Relaxed structures from a DFT study of O on N's site at the threading edge (a-type) dislocation in GaN (P63mc)

They can include metastable forms and reference structures, such as a clean host or a free molecule. Learned potentials proposed many of the starting structures, and made any amorphous part.

The defect in the dipole's cell (Ga340N339O, charge +1), relaxed in r2SCAN:
680
Lattice="27.1054 0 -0.0001 1.511 27.6512 -0.0001 0 0 10.3674" pbc="T T T"
Ga 22.861 1.605 -0.001
Ga 26.25 1.756 0
Ga 4.122 4.735 -0.001
Ga 17.974 9.806 0
Ga 21.075 9.771 0.002
Ga 24.167 9.848 0.003
Ga 27.197 10.042 0.001
Ga 19.519 12.54 0.004
Ga 22.582 12.561 0.006
Ga 16.495 12.691 -0.001
Ga 25.593 12.759 0.004
Ga 1.447 13.056 0
Ga 21.042 15.247 0.006
Ga 18.048 15.411 0
Ga 24.031 15.454 0.012
Ga 15.074 15.662 -0.001
Ga 26.986 15.765 0.007
Ga 12.078 15.863 -0.001
Ga 2.898 15.973 0.004
Ga 9.046 16.015 0
Ga 5.97 16.056 0.001
Ga 19.648 18.027 0.042
Ga 22.444 18.075 0.037
Ga 16.724 18.41 0.005
Ga 25.34 18.474 0.021
Ga 13.697 18.604 0
Ga 1.276 18.683 0.01
Ga 10.622 18.747 0
Ga 4.379 18.796 0.004
Ga 7.507 18.816 0.001
Ga 18.747 21.165 0.014
Ga 23.27 21.166 0.04
Ga 26.514 21.338 0.011
Ga 2.658 21.49 0.004
Ga 5.893 21.559 0
Ga 21.047 23.702 0.013
Ga 17.511 23.912 0
Ga 24.558 23.929 0.014
Ga 27.953 24.105 0.005
Ga 4.199 24.245 0.001
Ga 19.348 26.497 -0.001
Ga 22.722 26.499 0.001
Ga 15.937 26.667 -0.001
Ga 26.144 26.671 0.004
Ga 2.445 26.844 0.002
N 5.212 7.796 1.949
N 6.781 7.807 1.949
N 17.978 9.818 1.945
N 21.078 9.78 1.946
N 24.17 9.859 1.946
N 14.907 9.957 1.945
N 11.878 10.147 1.942
N 27.211 10.054 1.944
N 3.035 10.377 1.923
N 8.943 10.42 1.922
N 5.988 10.651 1.898
N 19.527 12.563 1.938
N 22.573 12.584 1.94
N 16.504 12.708 1.94
N 25.582 12.776 1.943
N 13.51 12.918 1.942
N 1.435 13.069 1.939
N 10.534 13.138 1.936
N 4.438 13.295 1.929
N 7.527 13.316 1.928
N 21.037 15.297 1.925
N 18.049 15.432 1.931
N 24.023 15.474 1.943
N 15.085 15.686 1.942
N 26.973 15.784 1.947
N 12.089 15.882 1.941
N 2.886 15.992 1.942
N 9.058 16.033 1.939
N 5.97 16.071 1.94
N 19.575 18.118 1.927
N 22.489 18.127 1.936
N 16.693 18.439 1.937
N 13.685 18.623 1.942
N 4.383 18.803 1.947
N 7.51 18.823 1.945
N 10.623 18.759 1.943
N 18.591 21.15 1.927
N 15.492 21.3 1.943
N 12.316 21.449 1.949
N 19.521 1.531 1.963
N 16.193 1.588 1.963
N 22.857 1.574 1.965
N 12.818 1.746 1.962
N 26.25 1.726 1.964
N 2.56 1.909 1.966
N 9.422 1.925 1.965
N 5.995 2.087 1.972
N 17.882 4.279 1.958
N 21.165 4.264 1.958
N 24.472 4.335 1.96
N 14.587 4.372 1.958
N 0.73 4.494 1.962
N 11.243 4.535 1.961
N 4.168 4.707 1.97
N 7.818 4.726 1.97
N 19.524 7.01 1.952
N 22.734 7.031 1.953
N 16.323 7.075 1.952
N 25.955 7.144 1.954
N 13.121 7.214 1.953
N 2.093 7.36 1.951
N 9.893 7.414 1.95
N 25.363 18.499 1.956
N 1.285 18.697 1.95
N 23.467 21.175 1.96
N 26.579 21.342 1.96
N 2.678 21.484 1.956
N 9.114 21.538 1.951
N 5.898 21.552 1.954
N 21.031 23.638 1.985
N 17.515 23.885 1.962
N 24.557 23.9 1.977
N 14.138 24.062 1.958
N 27.955 24.081 1.966
N 4.198 24.223 1.962
N 10.809 24.211 1.958
N 7.507 24.269 1.96
N 19.351 26.461 1.969
N 22.714 26.46 1.972
N 15.941 26.637 1.962
N 26.14 26.636 1.968
N 2.442 26.813 1.965
N 12.555 26.814 1.961
N 5.831 26.967 1.966
N 9.18 26.968 1.964
Ga 19.925 19.946 2.503
Ga 22.153 19.949 2.531
Ga 17.85 0.679 2.59
Ga 21.193 0.677 2.591
Ga 14.471 0.831 2.59
Ga 24.587 0.826 2.593
Ga 0.889 1.002 2.594
Ga 11.084 1.006 2.591
Ga 4.308 1.172 2.59
Ga 7.68 1.174 2.589
Ga 16.217 3.44 2.589
Ga 19.52 3.383 2.59
Ga 22.831 3.424 2.591
Ga 12.88 3.59 2.589
Ga 26.187 3.566 2.592
Ga 2.484 3.751 2.595
Ga 9.498 3.77 2.594
Ga 5.995 3.967 2.595
Ga 17.908 6.123 2.59
Ga 21.135 6.107 2.591
Ga 14.685 6.217 2.589
Ga 24.375 6.176 2.591
Ga 0.53 6.332 2.59
Ga 11.448 6.378 2.588
Ga 3.82 6.531 2.591
Ga 8.174 6.553 2.591
Ga 19.52 8.847 2.594
Ga 16.401 8.916 2.593
Ga 22.651 8.867 2.595
Ga 25.759 8.979 2.596
Ga 13.323 9.057 2.593
Ga 1.702 9.185 2.596
Ga 10.291 9.246 2.594
Ga 4.612 9.553 2.588
Ga 7.378 9.57 2.587
Ga 17.978 11.646 2.594
Ga 21.058 11.605 2.595
Ga 24.134 11.687 2.597
Ga 14.943 11.798 2.592
Ga 27.155 11.894 2.594
Ga 11.945 11.997 2.59
Ga 3.009 12.197 2.592
Ga 8.973 12.24 2.589
Ga 5.988 12.406 2.59
Ga 19.511 14.373 2.594
Ga 22.578 14.393 2.598
Ga 16.496 14.535 2.59
Ga 25.587 14.603 2.598
Ga 13.521 14.763 2.589
Ga 1.441 14.897 2.595
Ga 10.528 14.968 2.589
Ga 4.448 15.098 2.594
Ga 7.507 15.119 2.592
Ga 21.044 17.081 2.594
Ga 18.047 17.242 2.588
Ga 24.024 17.284 2.608
Ga 15.122 17.528 2.589
Ga 26.944 17.617 2.602
Ga 12.111 17.717 2.589
Ga 2.864 17.813 2.597
Ga 5.953 17.89 2.593
Ga 9.051 17.856 2.591
Ga 16.97 20.257 2.582
Ga 25.092 20.312 2.611
Ga 1.122 20.519 2.595
Ga 13.852 20.453 2.584
Ga 4.309 20.629 2.592
Ga 10.689 20.589 2.587
Ga 7.503 20.651 2.589
Ga 19.165 22.935 2.584
Ga 22.913 22.94 2.611
Ga 15.758 23.124 2.582
Ga 26.322 23.16 2.595
Ga 2.565 23.313 2.592
Ga 12.43 23.281 2.585
Ga 5.865 23.385 2.59
Ga 9.143 23.373 2.588
Ga 21.033 25.554 2.59
Ga 17.598 25.727 2.588
Ga 24.475 25.737 2.596
Ga 14.203 25.9 2.588
Ga 27.888 25.915 2.594
Ga 4.169 26.064 2.591
Ga 7.506 26.112 2.589
Ga 10.835 26.054 2.588
N 17.912 6.127 4.544
N 21.128 6.114 4.544
N 14.71 6.217 4.542
N 24.349 6.181 4.543
N 0.448 6.323 4.54
N 11.534 6.365 4.538
N 3.562 6.489 4.52
N 8.438 6.51 4.519
N 19.517 8.843 4.538
N 16.403 8.906 4.536
N 22.644 8.863 4.538
N 13.341 9.042 4.535
N 25.742 8.968 4.536
N 1.663 9.166 4.531
N 10.333 9.223 4.53
N 4.539 9.538 4.5
N 7.454 9.555 4.499
N 17.969 11.632 4.532
N 21.057 11.595 4.534
N 24.141 11.673 4.535
N 14.938 11.783 4.533
N 27.159 11.881 4.535
N 11.942 11.978 4.533
N 3.004 12.192 4.523
N 8.979 12.235 4.521
N 5.989 12.371 4.51
N 19.5 14.35 4.525
N 22.589 14.37 4.529
N 16.492 14.526 4.529
N 25.591 14.597 4.536
N 13.516 14.747 4.533
N 1.444 14.889 4.534
N 10.522 14.958 4.53
N 4.453 15.083 4.528
N 7.5 15.104 4.527
N 21.045 17.011 4.506
N 18.075 17.24 4.513
N 23.989 17.29 4.536
N 15.146 17.519 4.534
N 26.92 17.611 4.544
N 12.119 17.709 4.536
N 2.855 17.806 4.54
N 9.049 17.848 4.535
N 5.948 17.885 4.537
N 17.124 20.25 4.535
N 13.903 20.451 4.544
N 4.292 20.634 4.547
N 10.703 20.59 4.543
N 7.502 20.655 4.544
N 12.439 23.293 4.55
N 9.145 23.386 4.549
N 17.847 0.698 4.557
N 21.196 0.697 4.558
N 14.471 0.853 4.553
N 24.584 0.852 4.556
N 0.886 1.029 4.557
N 11.086 1.028 4.555
N 4.313 1.204 4.561
N 7.676 1.204 4.56
N 19.52 3.397 4.551
N 22.829 3.442 4.552
N 16.218 3.454 4.55
N 12.889 3.604 4.55
N 26.177 3.584 4.552
N 2.47 3.765 4.559
N 9.513 3.78 4.558
N 5.996 4.026 4.571
N 20.241 19.861 4.582
N 21.812 19.87 4.571
N 24.93 20.305 4.566
N 28.175 20.521 4.553
N 19.202 22.95 4.552
N 22.859 22.955 4.58
N 15.783 23.13 4.552
N 26.296 23.17 4.563
N 2.554 23.33 4.556
N 5.862 23.4 4.551
N 21.032 25.577 4.567
N 17.603 25.744 4.556
N 24.467 25.755 4.563
N 14.208 25.92 4.553
N 27.882 25.939 4.559
N 4.169 26.09 4.557
N 7.505 26.133 4.554
N 10.834 26.077 4.554
Ga 4.885 7.714 5.084
Ga 7.111 7.73 5.084
Ga 18.809 21.14 5.137
Ga 16.188 1.616 5.18
Ga 19.521 1.556 5.181
Ga 22.861 1.605 5.183
Ga 12.818 1.772 5.18
Ga 26.249 1.755 5.183
Ga 2.556 1.935 5.183
Ga 9.425 1.948 5.181
Ga 5.995 2.122 5.179
Ga 17.882 4.294 5.179
Ga 21.163 4.281 5.18
Ga 14.591 4.387 5.177
Ga 24.467 4.354 5.179
Ga 0.712 4.509 5.177
Ga 11.262 4.546 5.174
Ga 4.122 4.735 5.183
Ga 7.866 4.753 5.182
Ga 19.523 7.013 5.181
Ga 22.721 7.035 5.181
Ga 16.334 7.075 5.179
Ga 25.912 7.145 5.179
Ga 13.166 7.21 5.176
Ga 1.947 7.351 5.178
Ga 10.042 7.401 5.177
Ga 17.973 9.805 5.184
Ga 21.075 9.771 5.185
Ga 24.167 9.848 5.186
Ga 14.909 9.943 5.182
Ga 27.196 10.043 5.185
Ga 11.895 10.131 5.181
Ga 3.014 10.374 5.178
Ga 8.968 10.416 5.176
Ga 5.99 10.574 5.165
Ga 19.519 12.539 5.187
Ga 22.582 12.56 5.19
Ga 16.494 12.69 5.183
Ga 25.591 12.762 5.187
Ga 13.499 12.896 5.181
Ga 1.446 13.056 5.184
Ga 10.526 13.124 5.181
Ga 4.453 13.265 5.182
Ga 7.514 13.286 5.181
Ga 21.04 15.247 5.192
Ga 18.048 15.413 5.186
Ga 24.023 15.461 5.193
Ga 15.075 15.662 5.181
Ga 26.983 15.766 5.191
Ga 12.078 15.863 5.183
Ga 2.897 15.973 5.188
Ga 9.046 16.015 5.184
Ga 5.969 16.056 5.184
Ga 19.64 18.071 5.162
Ga 22.419 18.112 5.203
Ga 16.725 18.414 5.184
Ga 25.332 18.477 5.204
Ga 13.696 18.606 5.183
Ga 1.273 18.684 5.193
Ga 10.621 18.748 5.184
Ga 4.378 18.796 5.188
Ga 7.506 18.816 5.185
Ga 23.21 21.136 5.21
Ga 15.562 21.293 5.178
Ga 26.503 21.336 5.192
Ga 2.656 21.49 5.187
Ga 9.116 21.543 5.182
Ga 12.334 21.45 5.18
Ga 5.892 21.559 5.184
Ga 21.038 23.706 5.191
Ga 17.517 23.909 5.184
Ga 24.551 23.92 5.196
Ga 14.138 24.082 5.18
Ga 27.951 24.104 5.189
Ga 4.198 24.244 5.185
Ga 10.806 24.229 5.181
Ga 7.505 24.286 5.182
Ga 19.345 26.498 5.181
Ga 22.721 26.499 5.185
Ga 15.937 26.668 5.182
Ga 26.143 26.669 5.188
Ga 2.444 26.844 5.185
Ga 12.551 26.841 5.181
Ga 5.835 26.994 5.182
Ga 9.174 26.993 5.181
N 19.521 1.531 7.146
N 16.193 1.588 7.146
N 22.857 1.573 7.148
N 12.818 1.746 7.145
N 26.25 1.725 7.148
N 2.56 1.909 7.15
N 9.422 1.925 7.149
N 17.882 4.279 7.141
N 21.165 4.264 7.142
N 24.472 4.334 7.143
N 14.587 4.372 7.142
N 0.73 4.494 7.146
N 11.243 4.535 7.145
N 19.524 7.01 7.136
N 22.734 7.031 7.137
N 16.323 7.075 7.136
N 25.955 7.144 7.137
N 13.121 7.214 7.137
N 2.093 7.36 7.135
N 9.893 7.414 7.134
N 5.212 7.796 7.133
N 6.781 7.807 7.133
N 17.977 9.817 7.129
N 21.078 9.78 7.129
N 24.171 9.859 7.13
N 14.907 9.957 7.129
N 11.878 10.147 7.126
N 27.211 10.054 7.127
N 3.035 10.377 7.107
N 8.943 10.42 7.105
N 5.988 10.651 7.082
N 19.526 12.561 7.122
N 22.573 12.582 7.124
N 16.504 12.708 7.124
N 25.582 12.776 7.127
N 13.51 12.918 7.126
N 1.435 13.069 7.123
N 10.534 13.138 7.12
N 4.438 13.295 7.113
N 7.527 13.316 7.112
N 21.037 15.292 7.114
N 18.049 15.433 7.119
N 24.022 15.472 7.125
N 15.084 15.687 7.125
N 26.972 15.785 7.131
N 12.088 15.882 7.124
N 2.885 15.992 7.126
N 9.058 16.033 7.122
N 5.97 16.071 7.123
N 19.573 18.103 7.087
N 22.484 18.127 7.121
N 16.694 18.441 7.121
N 25.361 18.498 7.139
N 13.685 18.623 7.125
N 1.283 18.697 7.134
N 4.382 18.803 7.131
N 7.51 18.823 7.129
N 10.623 18.759 7.127
N 18.581 21.163 7.089
N 23.437 21.163 7.147
N 15.495 21.3 7.13
N 26.573 21.342 7.143
N 12.316 21.449 7.133
N 2.676 21.484 7.14
N 9.114 21.538 7.135
N 5.898 21.552 7.137
N 14.138 24.063 7.141
N 27.954 24.081 7.149
N 4.198 24.223 7.145
N 10.809 24.211 7.142
N 7.507 24.269 7.143
N 15.941 26.637 7.147
N 2.442 26.813 7.149
N 12.555 26.814 7.145
N 5.831 26.967 7.149
N 9.18 26.968 7.148
N 5.995 2.086 7.156
N 4.168 4.706 7.154
N 7.818 4.726 7.154
N 21.027 23.633 7.169
N 17.515 23.886 7.15
N 24.555 23.896 7.16
N 19.351 26.46 7.153
N 22.713 26.458 7.156
N 26.139 26.635 7.151
Ga 19.944 19.948 7.435
Ga 17.85 0.678 7.773
Ga 21.193 0.675 7.775
Ga 14.471 0.831 7.773
Ga 24.586 0.826 7.777
Ga 0.889 1.001 7.777
Ga 11.084 1.006 7.774
Ga 4.308 1.171 7.774
Ga 7.68 1.174 7.772
Ga 16.217 3.44 7.773
Ga 19.521 3.383 7.774
Ga 22.831 3.423 7.774
Ga 12.88 3.59 7.773
Ga 26.187 3.565 7.775
Ga 2.484 3.751 7.779
Ga 9.498 3.77 7.777
Ga 5.995 3.967 7.779
Ga 17.908 6.123 7.774
Ga 21.135 6.107 7.775
Ga 14.685 6.217 7.773
Ga 24.375 6.176 7.775
Ga 0.53 6.331 7.774
Ga 11.448 6.378 7.772
Ga 3.82 6.531 7.774
Ga 8.174 6.553 7.774
Ga 19.519 8.847 7.777
Ga 16.401 8.916 7.777
Ga 22.651 8.867 7.778
Ga 25.759 8.979 7.78
Ga 13.323 9.057 7.776
Ga 1.702 9.185 7.78
Ga 10.291 9.246 7.777
Ga 4.612 9.553 7.771
Ga 7.378 9.57 7.77
Ga 17.978 11.645 7.777
Ga 21.058 11.604 7.779
Ga 24.134 11.687 7.78
Ga 14.943 11.798 7.775
Ga 27.155 11.894 7.777
Ga 11.945 11.997 7.773
Ga 3.009 12.197 7.775
Ga 8.973 12.24 7.773
Ga 5.989 12.406 7.773
Ga 19.51 14.371 7.777
Ga 22.579 14.392 7.781
Ga 16.495 14.536 7.772
Ga 25.587 14.602 7.78
Ga 13.521 14.764 7.772
Ga 1.441 14.897 7.778
Ga 10.527 14.968 7.773
Ga 4.448 15.098 7.778
Ga 7.507 15.119 7.776
Ga 21.036 17.08 7.764
Ga 18.05 17.247 7.765
Ga 24.022 17.282 7.783
Ga 15.123 17.529 7.77
Ga 26.942 17.618 7.785
Ga 12.111 17.718 7.772
Ga 2.863 17.813 7.78
Ga 5.953 17.891 7.776
Ga 9.051 17.856 7.774
Ga 22.156 19.924 7.758
Ga 16.98 20.26 7.756
Ga 25.083 20.314 7.781
Ga 13.854 20.453 7.764
Ga 28.224 20.519 7.777
Ga 4.308 20.629 7.775
Ga 10.689 20.589 7.77
Ga 7.503 20.651 7.773
Ga 19.161 22.926 7.763
Ga 22.911 22.938 7.788
Ga 15.758 23.124 7.763
Ga 26.322 23.16 7.778
Ga 2.564 23.313 7.775
Ga 12.43 23.281 7.768
Ga 5.865 23.385 7.773
Ga 9.143 23.373 7.771
Ga 21.031 25.551 7.773
Ga 17.598 25.727 7.769
Ga 24.474 25.735 7.777
Ga 14.204 25.9 7.771
Ga 27.887 25.914 7.777
Ga 4.168 26.064 7.775
Ga 7.506 26.112 7.773
Ga 10.835 26.054 7.772
N 17.847 0.696 9.741
N 21.195 0.696 9.742
N 14.472 0.851 9.737
N 24.585 0.853 9.74
N 0.886 1.029 9.741
N 11.086 1.028 9.738
N 4.313 1.204 9.744
N 7.676 1.204 9.744
N 19.52 3.396 9.735
N 22.828 3.442 9.735
N 16.218 3.454 9.734
N 12.889 3.603 9.734
N 26.177 3.585 9.736
N 2.47 3.765 9.743
N 9.513 3.78 9.742
N 17.913 6.128 9.727
N 21.128 6.114 9.728
N 14.711 6.217 9.725
N 24.349 6.181 9.727
N 0.448 6.323 9.723
N 11.534 6.365 9.722
N 3.562 6.489 9.703
N 8.438 6.51 9.703
N 19.517 8.844 9.721
N 16.404 8.907 9.72
N 22.644 8.863 9.722
N 13.342 9.042 9.718
N 25.742 8.969 9.72
N 1.663 9.166 9.715
N 10.334 9.223 9.714
N 4.54 9.538 9.683
N 7.454 9.555 9.683
N 17.969 11.634 9.716
N 21.057 11.597 9.718
N 24.141 11.674 9.718
N 14.939 11.784 9.717
N 27.16 11.88 9.718
N 11.943 11.978 9.717
N 3.005 12.192 9.707
N 8.979 12.235 9.705
N 5.99 12.371 9.694
N 19.502 14.353 9.708
N 22.591 14.374 9.712
N 16.493 14.53 9.712
N 25.596 14.593 9.718
N 13.517 14.747 9.717
N 1.447 14.888 9.718
N 10.523 14.958 9.714
N 4.454 15.082 9.712
N 7.5 15.104 9.71
N 21.044 17.026 9.686
N 18.089 17.255 9.697
N 24.004 17.281 9.713
N 15.15 17.518 9.716
N 26.925 17.61 9.727
N 12.12 17.708 9.719
N 2.858 17.806 9.723
N 9.049 17.848 9.719
N 5.949 17.885 9.72
N 17.138 20.246 9.718
N 24.94 20.302 9.741
N 13.906 20.449 9.726
N 28.179 20.52 9.736
N 4.294 20.634 9.731
N 10.704 20.589 9.727
N 7.503 20.655 9.728
N 19.213 22.917 9.738
N 15.783 23.127 9.734
N 26.298 23.17 9.747
N 2.555 23.33 9.739
N 12.44 23.292 9.733
N 5.862 23.4 9.735
N 9.145 23.386 9.733
N 17.607 25.741 9.738
N 24.468 25.758 9.745
N 14.209 25.919 9.736
N 27.882 25.94 9.742
N 4.17 26.091 9.741
N 7.506 26.133 9.738
N 10.834 26.077 9.738
N 5.996 4.026 9.755
N 21.897 19.852 9.755
N 22.866 22.957 9.76
N 21.031 25.57 9.75
O 20.323 19.86 9.863
Ga 4.885 7.714 10.268
Ga 7.111 7.73 10.268
Ga 5.99 10.574 10.349
Ga 16.189 1.615 10.364
Ga 19.521 1.556 10.365
Ga 12.818 1.772 10.364
Ga 2.556 1.936 10.366
Ga 9.426 1.948 10.364
Ga 5.995 2.122 10.363
Ga 17.882 4.294 10.363
Ga 21.163 4.281 10.364
Ga 14.592 4.387 10.361
Ga 24.466 4.354 10.363
Ga 0.712 4.509 10.361
Ga 11.262 4.546 10.358
Ga 7.866 4.753 10.366
Ga 19.522 7.013 10.364
Ga 22.721 7.035 10.365
Ga 16.334 7.076 10.363
Ga 25.912 7.145 10.363
Ga 13.166 7.21 10.36
Ga 1.947 7.351 10.362
Ga 10.042 7.401 10.361
Ga 14.91 9.944 10.366
Ga 11.895 10.131 10.365
Ga 3.014 10.374 10.362
Ga 8.969 10.416 10.36
Ga 13.499 12.896 10.365
Ga 10.526 13.124 10.364
Ga 4.453 13.265 10.365
Ga 7.514 13.286 10.364
Ga 15.554 21.294 10.363
Ga 12.334 21.45 10.364
Ga 9.116 21.543 10.366
Ga 14.137 24.082 10.365
Ga 10.806 24.229 10.365
Ga 7.506 24.286 10.366
Ga 12.551 26.841 10.365
Ga 5.835 26.995 10.366
Ga 9.175 26.993 10.365
